Relaxed structures from a DFT study of interstitial Ti in Ta2O5 (C2/c)

They can include metastable forms and reference structures, such as a clean host or a free molecule. Learned potentials proposed many of the starting structures, and made any amorphous part.

A periodic cell (O120Ta48Ti, charge +1, atomic moments summing to 0.8 μB), relaxed in r2SCAN:
169
Lattice="-12.8228 0 -0.0563 -3.7247 7.3006 -10.7666 -3.7247 -7.3006 -10.7666" pbc="T T T"
O -17.806 -0.405 -20.892
O -7.774 0.49 -20.178
O -10.58 -0.359 -19.536
O -13.084 0.266 -19.015
O -15.986 -0.27 -18.747
O -12.075 -2.09 -18.17
O -18.497 0.354 -18.192
Ta -10.235 -1.214 -17.581
Ta -16.614 1.242 -17.621
O -8.461 -0.497 -17.498
O -14.852 1.947 -17.532
Ta -6.698 -1.229 -17.386
Ta -13.072 1.23 -17.447
O -17.666 -2.087 -16.887
O -11.246 0.346 -16.859
O -17.658 2.78 -16.906
O -7.38 -2.721 -16.312
O -13.757 -0.266 -16.334
O -7.334 2.152 -16.326
O -16.643 0.27 -16.054
O -10.241 -2.164 -16.008
O -10.229 2.705 -16.026
O -12.754 -2.778 -15.485
O -6.336 -0.349 -15.469
O -12.735 2.085 -15.497
Ta -10.932 -3.666 -14.892
Ta -17.304 -1.23 -14.947
Ta -10.897 1.199 -14.913
O -15.534 2.918 -14.856
Ta -17.307 3.623 -14.937
O -9.157 -4.387 -14.821
O -15.536 -1.944 -14.841
Ta -13.767 -1.219 -14.756
O -9.121 0.492 -14.822
Ta -13.756 3.628 -14.775
Ta -7.394 -3.68 -14.726
Ta -7.348 1.2 -14.738
O -5.546 -2.768 -14.192
O -11.917 -0.34 -14.171
O -5.505 2.082 -14.155
O -11.916 4.519 -14.182
O -14.469 -4.643 -13.665
O -14.433 0.296 -13.659
O -14.43 5.129 -13.661
O -8.039 -2.162 -13.62
O -8.01 2.707 -13.626
O -17.336 -5.15 -13.368
O -17.322 -0.273 -13.371
O -17.318 4.59 -13.374
O -10.914 -2.704 -13.32
O -10.898 2.166 -13.343
O -7.045 -4.525 -12.795
O -13.409 -2.049 -12.823
O -7.009 0.349 -12.785
O -13.408 2.793 -12.817
O -7 5.21 -12.786
Ta -5.22 -3.587 -12.299
Ta -11.557 3.685 -12.25
Ta -11.565 -6.094 -12.232
O -16.204 -2.961 -12.208
Ta -11.588 -1.184 -12.226
Ta -5.16 1.236 -12.207
O -16.213 1.95 -12.171
Ta -5.161 6.102 -12.204
O -9.797 -5.375 -12.123
Ta -14.333 -3.649 -12.102
Ta -8.034 -1.19 -12.053
O -9.81 -0.487 -12.121
Ta -14.426 1.265 -12.092
O -9.786 4.383 -12.145
Ta -14.432 6.083 -12.091
Ta -8.024 -6.078 -12.035
Ta -8.011 3.664 -12.05
O -12.553 -4.518 -11.496
O -6.201 -2.072 -11.469
O -12.594 0.375 -11.496
O -6.178 2.775 -11.463
O -12.583 5.21 -11.496
O -15.098 -0.256 -10.983
O -15.101 4.584 -10.968
O -15.058 -5.196 -10.927
O -8.701 -2.695 -10.93
O -8.69 2.164 -10.934
O -8.684 7.02 -10.919
O -11.581 -7.046 -10.651
O -11.562 2.728 -10.661
O -5.141 -4.59 -10.601
O -11.671 -2.148 -10.643
O -5.143 0.265 -10.632
O -5.167 5.138 -10.632
Ti -16.22 -3.663 -10.248
O -7.663 -5.209 -10.097
O -14.206 -2.817 -10.073
O -7.675 -0.34 -10.087
O -14.086 2.096 -10.127
O -7.672 4.515 -10.099
Ta -12.221 1.245 -9.565
Ta -5.852 -6.128 -9.501
Ta -12.244 -3.672 -9.526
Ta -5.876 -1.19 -9.514
O -10.467 0.499 -9.452
Ta -5.831 3.636 -9.515
Ta -12.227 6.04 -9.541
O -10.476 -4.359 -9.435
Ta -8.686 -3.659 -9.36
O -4.056 -1.96 -9.362
O -4.057 2.93 -9.419
Ta -15.105 3.637 -9.388
O -10.46 5.332 -9.442
Ta -8.69 6.05 -9.352
Ta -15.067 -6.235 -9.317
Ta -15.043 -1.077 -9.348
Ta -8.697 1.224 -9.349
O -13.279 -5.221 -8.796
O -6.841 -2.774 -8.784
O -13.255 -0.323 -8.805
O -6.856 2.095 -8.776
O -13.26 4.513 -8.804
O -2.997 -4.521 -8.314
O -9.349 -2.156 -8.248
O -2.998 0.33 -8.214
O -9.37 2.716 -8.244
O -2.942 5.151 -8.219
O -12.265 -2.698 -7.964
O -12.248 2.172 -7.974
O -5.839 -5.135 -7.946
O -5.842 -0.25 -7.942
O -5.838 4.594 -7.94
O -8.339 -4.517 -7.415
O -14.764 -2.066 -7.422
O -8.348 0.359 -7.41
O -14.765 2.789 -7.432
Ta -12.924 3.665 -6.851
Ta -6.507 -3.633 -6.829
Ta -12.916 -1.194 -6.831
O -11.14 -0.49 -6.768
Ta -6.522 1.256 -6.819
O -11.151 4.38 -6.756
O -4.719 -2.93 -6.736
Ta -9.364 -1.19 -6.675
O -4.744 1.965 -6.72
Ta -9.379 3.67 -6.661
Ta -2.946 -3.613 -6.625
Ta -2.974 1.273 -6.606
O -7.519 -2.084 -6.1
O -13.945 0.349 -6.123
O -7.537 2.789 -6.085
O -10.031 -2.708 -5.574
O -10.04 2.157 -5.564
O -3.629 -0.263 -5.53
O -12.913 -2.164 -5.273
O -6.509 0.276 -5.259
O -12.929 2.698 -5.283
O -2.612 -2.787 -4.718
O -9.015 -0.355 -4.732
O -2.625 2.091 -4.694
Ta -7.178 -1.233 -4.161
Ta -13.584 1.187 -4.171
O -5.402 -1.945 -4.065
O -11.826 0.457 -4.094
Ta -3.632 -1.23 -3.96
Ta -10.056 1.193 -3.99
O -1.789 -0.355 -3.382
O -8.206 2.083 -3.399
O -4.3 0.259 -2.844
O -7.172 -0.279 -2.579
O -9.691 0.332 -2.039
O -12.481 -0.503 -1.402
O -2.445 0.353 -0.692

A periodic cell (O120Ta48Ti, charge +3, atomic moments summing to 0.9 μB), relaxed in r2SCAN:
169
Lattice="-12.8228 0 -0.0563 -3.7247 7.3006 -10.7666 -3.7247 -7.3006 -10.7666" pbc="T T T"
O -17.815 -0.404 -20.899
O -7.794 0.516 -20.183
O -10.57 -0.359 -19.526
O -13.077 0.266 -19.024
O -15.991 -0.261 -18.752
O -12.078 -2.089 -18.171
O -18.492 0.351 -18.185
Ta -10.23 -1.226 -17.562
Ta -16.609 1.262 -17.629
O -8.462 -0.497 -17.489
Ta -13.068 1.232 -17.454
O -14.847 1.956 -17.545
Ta -6.697 -1.224 -17.388
O -17.67 -2.085 -16.877
O -11.253 0.334 -16.859
O -17.651 2.788 -16.888
O -13.778 -0.268 -16.354
O -7.383 -2.722 -16.307
O -7.337 2.162 -16.306
O -16.622 0.291 -16.052
O -10.237 -2.168 -15.987
O -10.231 2.692 -16.038
O -12.762 -2.776 -15.485
O -6.335 -0.348 -15.465
O -12.734 2.076 -15.505
Ta -17.299 -1.183 -14.967
Ta -10.951 -3.663 -14.89
Ta -10.899 1.194 -14.913
Ta -17.286 3.612 -14.915
O -9.171 -4.395 -14.806
O -15.548 -1.942 -14.822
Ta -13.778 -1.205 -14.779
O -9.124 0.486 -14.814
O -15.522 2.907 -14.848
Ta -13.745 3.624 -14.782
Ta -7.428 -3.677 -14.738
Ta -7.355 1.201 -14.725
O -5.507 -2.774 -14.154
O -11.928 -0.353 -14.163
O -11.912 4.517 -14.187
O -5.501 2.083 -14.144
O -14.485 -4.612 -13.697
O -14.429 0.286 -13.653
O -14.431 5.13 -13.676
O -8.022 -2.168 -13.615
O -8.007 2.709 -13.618
O -17.318 -5.151 -13.362
O -17.322 -0.274 -13.367
O -17.31 4.595 -13.359
O -10.942 -2.709 -13.312
O -10.901 2.164 -13.347
O -7.014 -4.518 -12.771
O -13.447 -2.083 -12.823
O -7.007 0.346 -12.777
O -13.406 2.794 -12.82
O -6.999 5.224 -12.774
Ta -5.257 -3.603 -12.364
Ta -11.555 3.685 -12.25
Ta -11.577 -6.116 -12.245
Ta -14.323 -3.664 -12.169
Ta -11.579 -1.168 -12.228
Ta -5.158 1.24 -12.195
O -16.212 1.95 -12.171
Ta -5.154 6.101 -12.194
O -9.816 -5.366 -12.118
O -9.807 -0.499 -12.108
Ta -14.425 1.273 -12.094
O -9.785 4.384 -12.142
Ta -14.435 6.067 -12.102
Ta -8.052 -6.089 -12.014
O -16.236 -3.042 -12.004
Ta -8.019 -1.191 -12.043
Ta -8.011 3.668 -12.044
O -12.636 -4.518 -11.504
O -6.182 -2.087 -11.47
O -12.598 0.368 -11.495
O -6.175 2.778 -11.454
O -12.585 5.213 -11.498
O -15.105 -0.244 -10.972
O -15.103 4.581 -10.97
O -15.094 -5.16 -10.895
O -8.696 -2.701 -10.935
O -8.688 2.165 -10.931
O -8.679 7.022 -10.912
O -11.599 -7.038 -10.654
O -11.726 -2.159 -10.658
O -11.562 2.727 -10.66
O -5.083 -4.495 -10.586
O -5.139 0.261 -10.624
O -5.174 5.151 -10.617
O -7.645 -5.199 -10.104
O -14.33 -2.829 -10.072
O -7.668 -0.347 -10.088
O -14.085 2.097 -10.126
O -7.675 4.518 -10.091
Ti -16.251 -3.773 -10.021
Ta -12.217 1.256 -9.563
Ta -5.894 -6.161 -9.502
Ta -12.26 -3.671 -9.526
Ta -5.875 -1.186 -9.502
O -10.47 0.495 -9.453
Ta -5.833 3.635 -9.507
Ta -12.236 6.036 -9.537
O -10.495 -4.35 -9.449
Ta -8.698 -3.649 -9.36
O -4.046 -1.963 -9.351
Ta -8.699 1.222 -9.35
O -4.06 2.932 -9.414
Ta -15.108 3.636 -9.388
O -10.467 5.328 -9.446
Ta -15.065 -6.262 -9.309
Ta -15.052 -1.031 -9.329
Ta -8.706 6.031 -9.34
O -13.287 -5.224 -8.8
O -6.85 -2.767 -8.784
O -13.267 -0.328 -8.806
O -6.858 2.093 -8.768
O -13.264 4.516 -8.8
O -9.366 -2.158 -8.265
O -2.96 -4.552 -8.232
O -3.025 0.347 -8.208
O -9.375 2.712 -8.243
O -2.945 5.156 -8.218
O -5.828 -5.118 -7.979
O -12.292 -2.696 -7.975
O -12.255 2.169 -7.967
O -5.838 -0.249 -7.932
O -5.843 4.593 -7.929
O -8.338 -4.519 -7.427
O -14.776 -2.051 -7.406
O -8.349 0.35 -7.409
O -14.771 2.79 -7.424
Ta -6.51 -3.637 -6.834
Ta -12.922 -1.196 -6.817
O -11.143 -0.499 -6.765
Ta -6.532 1.255 -6.815
Ta -12.928 3.667 -6.845
O -11.155 4.381 -6.753
O -4.72 -2.931 -6.731
Ta -9.368 -1.201 -6.687
O -4.752 1.971 -6.702
Ta -9.384 3.669 -6.665
Ta -2.985 1.29 -6.588
Ta -2.944 -3.573 -6.546
O -7.517 -2.088 -6.099
O -13.946 0.354 -6.114
O -7.544 2.789 -6.076
O -10.025 -2.717 -5.586
O -10.042 2.147 -5.568
O -3.624 -0.258 -5.518
O -12.914 -2.167 -5.264
O -6.519 0.273 -5.254
O -12.935 2.702 -5.274
O -2.607 -2.778 -4.691
O -9.02 -0.368 -4.738
O -2.629 2.099 -4.679
Ta -7.16 -1.25 -4.166
Ta -13.578 1.182 -4.18
O -5.391 -1.946 -4.054
O -11.819 0.462 -4.09
Ta -10.034 1.151 -4.022
Ta -3.627 -1.209 -3.937
O -1.787 -0.343 -3.372
O -8.234 2.082 -3.398
O -4.307 0.281 -2.838
O -7.182 -0.281 -2.579
O -9.707 0.341 -2.048
O -12.478 -0.499 -1.395
O -2.436 0.385 -0.688

A periodic cell (O50Ta20Ti), relaxed in r2SCAN:
71
Lattice="6.4114 -7.3006 0.0282 -7.7548 -2.4335 5.341 -5.068 -7.3006 -5.3974" pbc="T T T"
Ta -0.802 -13.391 -4.097
O -5.459 -6.852 -4.06
Ta -3.678 -6.172 -3.985
Ta -3.613 -10.982 -3.906
O -1.805 -14.963 -3.371
O -1.819 -10.111 -3.408
O -4.341 -9.481 -2.875
O 2.097 -11.93 -2.848
O -0.716 -7.611 -2.605
O -0.785 -12.456 -2.511
O -7.143 -9.999 -2.521
O -3.309 -6.993 -2.052
O -3.323 -11.835 -2.017
O 3.135 -9.396 -1.995
Ta -1.449 -6.088 -1.576
Ta -7.855 -8.483 -1.462
O -6.09 -12.643 -1.408
Ta -1.462 -10.97 -1.394
O 0.47 -5.379 -1.359
Ta 2.08 -10.935 -1.298
O 0.314 -10.237 -1.348
Ta -4.325 -8.511 -1.286
O -6.09 -7.776 -1.34
Ta 2.187 -6.132 -1.267
Ta -4.349 -13.387 -1.238
Ti -0.529 -3.709 -0.924
O -2.479 -14.264 -0.699
O -8.918 -11.869 -0.746
O -2.472 -9.4 -0.717
O -2.413 -4.43 -0.733
O 3.986 -6.894 -0.65
O 1.31 -2.856 -0.251
O -5.023 -14.907 -0.191
O -4.971 -10.032 -0.194
O 1.463 -7.607 -0.15
O -4.909 -5.133 -0.177
O -7.854 -14.32 0.131
O -7.902 -9.493 0.083
O -1.462 -6.992 0.094
O -1.475 -2.12 0.112
O -1.455 -11.934 0.157
O -10.425 -10.171 0.618
O -3.973 -7.66 0.642
O -3.965 -12.564 0.681
O 2.454 -5.229 0.719
O -3.988 -2.783 0.692
O -0.364 -4.316 1.133
Ta -8.504 -11.017 1.191
Ta -2.104 -8.465 1.171
Ta -8.53 -6.218 1.207
O -6.733 -11.723 1.274
O -0.358 -9.249 1.312
O -6.738 -6.847 1.298
Ta -2.256 -3.594 1.294
Ta -4.962 -10.984 1.386
Ta 1.391 -8.508 1.447
Ta -4.976 -6.111 1.399
O -9.604 -7.773 1.821
O -3.151 -10.037 1.957
O -3.141 -5.204 1.989
O -5.656 -9.517 2.499
O -5.671 -4.624 2.507
O 0.752 -7.032 2.558
O -2.102 -7.576 2.807
O -8.521 -5.069 2.761
O -4.593 -6.977 3.32
O -4.64 -2.12 3.337
Ta -2.788 -10.821 3.86
Ta -2.788 -6.117 3.925
O -0.986 -10.227 4.035
Ta -5.621 -3.643 4.081

A periodic cell (O50Ta20Ti, charge +4), relaxed in HSE06:
71
Lattice="6.4114 -7.3006 0.0282 -7.7548 -2.4335 5.341 -5.068 -7.3006 -5.3974" pbc="T T T"
Ta -0.804 -13.453 -4.097
Ta -3.585 -10.903 -4.005
O -5.381 -6.752 -4.049
Ta -3.548 -6.315 -3.887
O -1.776 -14.94 -3.362
O -1.75 -10.069 -3.384
O 2.053 -11.799 -2.942
O -4.242 -9.421 -2.889
O -0.782 -12.414 -2.584
O -7.176 -10.013 -2.604
O -0.79 -7.546 -2.6
O -3.282 -11.823 -2.068
O 3.136 -9.361 -1.981
O -3.295 -6.92 -2.019
Ta -7.823 -8.557 -1.484
Ta -1.391 -6.02 -1.458
Ta -4.15 -13.367 -1.384
Ta -1.416 -10.924 -1.444
O -6.072 -7.829 -1.378
O 0.367 -10.266 -1.329
Ta -4.301 -8.533 -1.28
O 0.365 -5.345 -1.33
O -6.076 -12.825 -1.187
Ta 2.161 -10.869 -1.176
Ta 2.123 -6.062 -1.194
O -8.838 -11.838 -0.759
O -2.526 -14.286 -0.71
O -2.443 -9.377 -0.716
O 4.016 -6.908 -0.669
O -2.436 -4.501 -0.717
O -4.953 -10.012 -0.19
O -4.939 -5.161 -0.232
O 1.482 -2.719 -0.196
O 1.502 -7.559 -0.118
O -5.02 -14.829 -0.022
O -1.603 -11.92 0.096
O -7.837 -9.494 0.096
O -1.421 -6.996 0.107
O -1.415 -2.138 0.137
O -7.729 -14.201 0.172
O -10.336 -10.133 0.594
O -3.944 -7.646 0.64
O -3.945 -2.786 0.623
O -4.196 -12.556 0.691
O 2.537 -5.177 0.666
Ti -6.134 -13.485 0.761
Ta -8.511 -10.955 1.204
Ta -2.056 -8.471 1.171
Ta -8.548 -6.104 1.226
Ta -2.023 -3.643 1.208
O -6.681 -11.737 1.32
O -0.321 -9.249 1.283
O -6.79 -6.792 1.263
Ta -5.013 -6.126 1.311
Ta 1.43 -8.563 1.43
O -0.287 -4.353 1.362
Ta -4.845 -10.763 1.474
O -3.103 -10.055 1.976
O -9.58 -7.652 1.971
O -3.078 -5.208 1.962
O -5.599 -4.625 2.439
O -5.689 -9.417 2.525
O 0.742 -7.054 2.513
O -2.092 -7.587 2.79
O -8.561 -5.115 2.755
O -4.597 -6.96 3.325
O -4.611 -2.102 3.308
Ta -2.866 -6.06 3.721
Ta -2.726 -10.908 3.944
O -0.956 -10.26 4.009
Ta -5.599 -3.684 3.998

A periodic cell (O50Ta20Ti, charge +3, net moment 1 μB), relaxed in HSE06:
71
Lattice="6.4114 -7.3006 0.0282 -7.7548 -2.4335 5.341 -5.068 -7.3006 -5.3974" pbc="T T T"
Ta -0.801 -13.441 -4.116
O -5.392 -6.753 -4.062
Ta -3.592 -10.908 -3.995
Ta -3.574 -6.247 -3.907
O -1.778 -14.937 -3.375
O -1.761 -10.067 -3.379
O 2.131 -11.857 -2.862
O -4.257 -9.434 -2.878
O -0.77 -12.41 -2.595
O -7.177 -10.008 -2.609
O -0.778 -7.54 -2.588
O -3.276 -11.831 -2.065
O 3.136 -9.357 -1.978
O -3.271 -6.949 -2.023
Ta -1.419 -10.929 -1.452
Ta -7.818 -8.548 -1.486
Ta -1.405 -6.035 -1.456
Ta -4.159 -13.391 -1.387
O -6.067 -7.821 -1.383
O 0.359 -10.267 -1.324
Ta -4.294 -8.516 -1.286
O 0.356 -5.349 -1.326
O -6.073 -12.813 -1.232
Ta 2.153 -10.876 -1.201
Ta 2.113 -6.051 -1.201
O -8.839 -11.827 -0.751
O -2.489 -14.268 -0.728
O -2.448 -9.383 -0.714
O 4.002 -6.916 -0.675
O -2.437 -4.506 -0.705
O -4.956 -10.005 -0.186
O -4.944 -5.148 -0.211
O 1.476 -2.714 -0.183
O -4.93 -14.889 -0.102
O 1.501 -7.566 -0.128
O -7.766 -14.233 0.125
O -1.589 -11.911 0.096
O -7.837 -9.482 0.092
O -1.429 -7.006 0.112
O -1.42 -2.142 0.129
O -10.337 -10.129 0.615
O -3.948 -7.641 0.642
O -3.937 -2.791 0.634
Ti -6.114 -13.512 0.741
O -4.18 -12.565 0.688
O 2.519 -5.182 0.668
Ta -8.508 -10.951 1.21
Ta -2.067 -8.489 1.179
Ta -8.549 -6.098 1.223
Ta -2.032 -3.647 1.208
O -0.322 -9.246 1.289
O -6.786 -6.779 1.273
Ta -5.01 -6.114 1.329
O -6.706 -11.691 1.382
Ta 1.437 -8.568 1.418
O -0.293 -4.354 1.361
Ta -4.891 -10.78 1.465
O -3.119 -10.059 1.976
O -9.553 -7.651 1.963
O -3.089 -5.209 1.964
O -5.679 -9.399 2.521
O 0.748 -7.051 2.492
O -5.596 -4.617 2.471
O -2.102 -7.585 2.784
O -8.559 -5.111 2.754
O -4.603 -6.955 3.327
O -4.613 -2.092 3.312
Ta -2.852 -6.06 3.755
Ta -2.739 -10.911 3.938
O -0.966 -10.259 4.009
Ta -5.602 -3.665 4.03

A periodic cell (O50Ta20Ti, charge +2, net moment 2 μB), relaxed in HSE06:
71
Lattice="6.4114 -7.3006 0.0282 -7.7548 -2.4335 5.341 -5.068 -7.3006 -5.3974" pbc="T T T"
Ta -0.798 -13.438 -4.095
Ta -3.615 -10.93 -3.975
O -5.407 -6.796 -4.043
Ta -3.61 -6.216 -3.9
O -1.793 -14.955 -3.367
O -1.769 -10.075 -3.373
O 2.098 -11.853 -2.856
O -4.27 -9.453 -2.852
O -0.784 -12.425 -2.564
O -7.195 -10.02 -2.592
O -0.791 -7.546 -2.571
O -3.277 -11.825 -2.046
O 3.123 -9.372 -1.97
O -3.291 -6.951 -2.015
Ta -7.838 -8.546 -1.475
Ta -4.176 -13.393 -1.355
Ta -1.436 -10.931 -1.435
O -6.079 -7.834 -1.374
Ta -1.422 -6.043 -1.443
O -6.068 -12.762 -1.313
O 0.342 -10.261 -1.314
Ta -4.3 -8.516 -1.272
O 0.341 -5.362 -1.316
Ta 2.127 -10.905 -1.206
Ta 2.112 -6.048 -1.198
O -2.469 -14.268 -0.713
O -8.861 -11.829 -0.728
O -2.459 -9.386 -0.7
O 3.966 -6.947 -0.659
O -2.456 -4.518 -0.699
O -4.965 -10.012 -0.171
O -4.961 -5.152 -0.189
O 1.464 -2.713 -0.152
O -4.931 -14.895 -0.119
O 1.469 -7.571 -0.12
O -7.838 -14.33 0.114
O -1.569 -11.907 0.117
O -7.85 -9.484 0.103
O -1.45 -7.015 0.12
O -1.445 -2.166 0.145
O -10.356 -10.12 0.637
O -3.955 -2.795 0.648
Ti -6.122 -13.468 0.652
O -4.116 -12.556 0.713
O -3.965 -7.649 0.655
O 2.481 -5.201 0.693
Ta -8.54 -10.945 1.223
Ta -2.084 -8.494 1.212
Ta -8.552 -6.099 1.24
Ta -2.08 -3.676 1.235
O -0.338 -9.241 1.317
O -6.785 -6.778 1.298
O -6.725 -11.689 1.381
Ta 1.433 -8.562 1.424
Ta -5 -6.112 1.365
O -0.32 -4.358 1.36
Ta -4.895 -10.803 1.471
O -3.129 -10.063 1.993
O -9.562 -7.647 1.978
O -3.136 -5.216 1.966
O -5.681 -9.42 2.538
O 0.753 -7.059 2.516
O -5.627 -4.614 2.502
O -2.12 -7.575 2.795
O -8.56 -5.12 2.778
O -4.636 -6.965 3.336
O -4.627 -2.102 3.337
Ta -2.847 -6.053 3.823
Ta -2.771 -10.933 3.963
O -0.996 -10.261 4.031
Ta -5.632 -3.655 4.054

A periodic cell (O50Ta20Ti, charge +1, net moment 1 μB), relaxed in HSE06:
71
Lattice="6.4114 -7.3006 0.0282 -7.7548 -2.4335 5.341 -5.068 -7.3006 -5.3974" pbc="T T T"
Ta -0.765 -13.439 -4.084
O -5.377 -6.808 -4.035
Ta -3.6 -10.954 -3.944
Ta -3.589 -6.199 -3.888
O -1.758 -14.964 -3.357
O -1.744 -10.083 -3.361
O 2.112 -11.85 -2.859
O -4.253 -9.457 -2.84
O -7.171 -10.022 -2.588
O -0.76 -7.556 -2.561
O -0.751 -12.444 -2.542
O -3.242 -11.807 -2.031
O 3.148 -9.384 -1.963
O -3.263 -6.961 -1.999
Ta -7.817 -8.541 -1.456
O -6.055 -12.732 -1.4
Ta -1.43 -10.95 -1.432
O -6.048 -7.846 -1.358
Ta -1.402 -6.054 -1.431
Ta -4.185 -13.401 -1.297
O 0.357 -10.265 -1.316
Ta -4.27 -8.522 -1.26
O 0.364 -5.378 -1.306
Ta 2.134 -10.912 -1.199
Ta 2.14 -6.054 -1.188
O -2.394 -14.272 -0.701
O -8.841 -11.834 -0.713
O -2.435 -9.388 -0.687
O -2.437 -4.531 -0.698
O 3.992 -6.959 -0.649
O -4.934 -10.024 -0.157
O -4.947 -5.16 -0.177
O -4.861 -14.941 -0.139
O 1.49 -7.579 -0.109
O 1.49 -2.722 -0.122
O -7.814 -14.344 0.14
O -1.532 -11.904 0.139
O -7.813 -9.497 0.116
O -1.429 -7.026 0.132
O -1.428 -2.18 0.149
Ti -6.059 -13.473 0.563
O -4.062 -12.563 0.735
O -10.324 -10.136 0.66
O -3.945 -7.658 0.667
O 2.502 -5.215 0.71
O -3.937 -2.803 0.655
Ta -8.518 -10.956 1.229
Ta -2.06 -8.514 1.227
Ta -8.517 -6.107 1.244
O -0.322 -9.26 1.329
O -6.754 -6.788 1.318
Ta -2.077 -3.685 1.251
O -6.694 -11.72 1.369
Ta -4.966 -6.116 1.386
O -0.304 -4.362 1.356
Ta -4.88 -10.826 1.482
Ta 1.445 -8.541 1.456
O -3.106 -10.075 2.005
O -9.533 -7.651 1.989
O -3.131 -5.222 1.957
O 0.773 -7.089 2.535
O -5.608 -4.624 2.527
O -5.655 -9.441 2.554
O -2.109 -7.59 2.806
O -8.526 -5.132 2.793
O -4.631 -6.979 3.345
O -4.597 -2.119 3.359
Ta -2.805 -6.054 3.847
Ta -2.75 -10.948 3.97
O -0.975 -10.27 4.048
Ta -5.609 -3.666 4.083

A periodic cell (O50Ta20Ti, charge -1, net moment 1 μB), relaxed in HSE06:
71
Lattice="6.4114 -7.3006 0.0282 -7.7548 -2.4335 5.341 -5.068 -7.3006 -5.3974" pbc="T T T"
Ta -0.749 -13.421 -4.1
O -5.383 -6.809 -4.006
Ta -3.607 -10.969 -3.948
Ta -3.585 -6.193 -3.883
O -1.748 -14.966 -3.359
O -1.767 -10.102 -3.375
O 2.102 -11.811 -2.91
O -4.256 -9.469 -2.844
O -7.169 -10.036 -2.597
O -0.811 -7.564 -2.581
O -0.756 -12.447 -2.536
O -3.242 -11.808 -2.022
O 3.163 -9.402 -1.973
O -3.303 -6.953 -1.989
Ta -7.813 -8.554 -1.474
Ta -1.391 -6.088 -1.451
O -6.017 -12.704 -1.42
Ta -1.424 -10.949 -1.429
O -6.049 -7.852 -1.366
O 0.361 -10.28 -1.3
O 0.363 -5.388 -1.315
Ta -4.165 -13.383 -1.248
Ta 2.141 -10.94 -1.192
Ta -4.276 -8.546 -1.246
Ta 2.155 -6.067 -1.226
O -2.394 -14.314 -0.693
O -8.891 -11.82 -0.734
O -2.43 -9.388 -0.686
O -2.435 -4.54 -0.713
O 3.99 -6.955 -0.641
O -4.944 -10.028 -0.173
O -4.923 -5.171 -0.173
O -4.943 -14.927 -0.117
O 1.484 -7.568 -0.104
O 1.47 -2.715 -0.12
O -1.492 -11.918 0.133
O -7.828 -9.521 0.09
O -1.437 -7.048 0.126
O -1.435 -2.181 0.13
O -7.773 -14.343 0.165
Ti -6.009 -13.279 0.563
O -10.358 -10.115 0.647
O -3.965 -12.618 0.727
O -3.939 -7.674 0.679
O 2.505 -5.204 0.72
O -3.939 -2.792 0.653
Ta -8.543 -10.996 1.194
Ta -8.503 -6.119 1.242
Ta -2.087 -3.683 1.222
O -0.319 -9.252 1.341
Ta -2.077 -8.523 1.256
O -6.717 -6.802 1.296
O -0.313 -4.369 1.342
Ta -4.903 -10.92 1.449
Ta -4.949 -6.129 1.412
O -6.768 -11.64 1.48
Ta 1.439 -8.514 1.464
O -3.08 -10.075 2.011
O -9.548 -7.659 1.984
O -3.121 -5.208 1.966
O -5.623 -4.618 2.523
O -5.622 -9.443 2.561
O 0.788 -7.091 2.559
O -2.101 -7.565 2.819
O -8.497 -5.14 2.801
O -4.62 -6.951 3.369
O -4.602 -2.126 3.357
Ta -2.764 -10.949 3.933
Ta -2.781 -6.033 3.894
O -0.995 -10.251 4.043
Ta -5.635 -3.656 4.076

A periodic cell (O50Ta20Ti, charge -2), relaxed in HSE06:
71
Lattice="6.4114 -7.3006 0.0282 -7.7548 -2.4335 5.341 -5.068 -7.3006 -5.3974" pbc="T T T"
Ta -0.795 -13.394 -4.123
O -5.433 -6.819 -4.067
Ta -3.653 -10.962 -3.958
Ta -3.657 -6.162 -3.904
O -1.766 -14.94 -3.378
O -1.82 -10.093 -3.375
O -4.3 -9.473 -2.855
O 2.09 -11.953 -2.817
O -7.189 -10.01 -2.626
O -0.819 -7.553 -2.572
O -0.773 -12.443 -2.549
O -3.275 -11.786 -2.022
O -3.294 -7.006 -2.012
O 3.199 -9.315 -1.907
Ta -7.846 -8.524 -1.482
O -6.089 -12.72 -1.386
Ta -1.464 -10.954 -1.436
O 0.311 -10.231 -1.36
O -6.069 -7.849 -1.359
Ta -1.467 -6.087 -1.437
Ta 2.106 -10.836 -1.264
Ta 2.1 -6.064 -1.268
O 0.303 -5.388 -1.342
Ta -4.214 -13.361 -1.206
Ta -4.317 -8.594 -1.225
O -8.909 -11.827 -0.75
O -2.395 -14.283 -0.702
O -2.431 -9.394 -0.69
O 3.981 -6.917 -0.669
O -2.462 -4.509 -0.733
O -4.968 -14.932 -0.189
O -4.912 -10.063 -0.165
O -4.955 -5.111 -0.181
O 1.466 -7.553 -0.121
O 1.444 -2.716 -0.138
O -1.48 -11.927 0.124
O -7.903 -9.466 0.074
O -1.463 -7.034 0.13
O -1.425 -2.146 0.111
O -7.807 -14.288 0.18
O -10.41 -10.115 0.59
O -3.953 -2.759 0.629
Ti -5.935 -13.3 0.712
O -3.952 -7.646 0.661
O 2.465 -5.194 0.708
O -3.893 -12.665 0.764
Ta -8.642 -10.948 1.202
Ta -2.133 -3.64 1.192
O -6.894 -11.595 1.271
O -0.346 -9.234 1.327
Ta -2.113 -8.543 1.257
O -6.703 -6.813 1.304
Ta -8.486 -6.139 1.257
O -0.362 -4.352 1.322
Ta -4.942 -6.078 1.362
Ta -4.974 -11.03 1.481
Ta 1.405 -8.466 1.473
O -3.074 -10.075 2.001
O -9.545 -7.663 1.961
O -3.134 -5.195 1.966
O 0.774 -7.054 2.54
O -5.64 -4.605 2.499
O -5.695 -9.489 2.569
O -2.132 -7.569 2.816
O -8.492 -5.133 2.792
O -4.65 -6.963 3.336
O -4.617 -2.118 3.327
Ta -2.765 -10.897 3.919
Ta -2.806 -6.045 3.888
O -0.984 -10.219 4.019
Ta -5.643 -3.651 4.065
